Relaxed crystal structures

KBi2 (C2/m), relaxed in r2SCAN+rVV10:
{"group": "C2/m", "cell": {"a": 14.416, "b": 4.465, "c": 7.139, "beta": 92.71}, "sites": [["K", "4i", 0.6345, 0, 0.6344], ["Bi", "4i", 0.049, 0, 0.1939], ["Bi", "4i", 0.6892, 0, 0.1371]]}

RbBi2 (P63/mmc), relaxed in r2SCAN+rVV10:
{"group": "P6_3/mmc", "cell": {"a": 6.671, "c": 11.366}, "sites": [["Rb", "4f", "1/3", "2/3", 0.0632], ["Bi", "2a", 0, 0, 0], ["Bi", "6h", 0.8336, 0.6672, 0.25]]}

KBi2 (P4/nmm), relaxed in r2SCAN+rVV10:
{"group": "P4/nmm", "origin": 2, "cell": {"a": 5.89, "c": 7.284}, "sites": [["K", "2c", 0.25, 0.25, 0.6728], ["Bi", "2a", 0.75, 0.25, 0], ["Bi", "2c", 0.25, 0.25, 0.1749]]}

NaBi2 (P4/nmm), relaxed in r2SCAN+rVV10:
{"group": "P4/nmm", "origin": 2, "cell": {"a": 5.871, "c": 6.412}, "sites": [["Na", "2c", 0.25, 0.25, 0.6921], ["Bi", "2a", 0.75, 0.25, 0], ["Bi", "2c", 0.25, 0.25, 0.1994]]}

NaBi2 (P-421m), relaxed in r2SCAN+rVV10:
{"group": "P-42_1m", "cell": {"a": 8.378, "c": 5.872}, "sites": [["Na", "4e", 0.172, 0.672, 0.3359], ["Bi", "2a", 0, 0, 0], ["Bi", "2c", 0, 0.5, 0.8649], ["Bi", "4e", 0.2835, 0.7835, 0.8221]]}

Bi2Po (P21/m), relaxed in r2SCAN+rVV10:
{"group": "P2_1/m", "cell": {"a": 6.591, "b": 4.362, "c": 8.598, "beta": 108.41}, "sites": [["Po", "2e", 0.6522, 0.25, 0.4108], ["Bi", "2e", 0.9271, 0.25, 0.8705], ["Bi", "2e", 0.378, 0.25, 0.8384]]}

KBi2 (Cmcm), relaxed in r2SCAN+rVV10:
{"group": "Cmcm", "cell": {"a": 4.661, "b": 21.988, "c": 4.402}, "sites": [["K", "4c", 0, 0.113, 0.25], ["Bi", "4c", 0, 0.7403, 0.25], ["Bi", "4c", 0, 0.4556, 0.25]]}

KBi2 (P21/m), relaxed in r2SCAN+rVV10:
{"group": "P2_1/m", "cell": {"a": 5.745, "b": 4.501, "c": 8.499, "beta": 99.94}, "sites": [["K", "2e", 0.0477, 0.25, 0.1922], ["Bi", "2e", 0.6686, 0.25, 0.4895], ["Bi", "2e", 0.4701, 0.25, 0.8707]]}
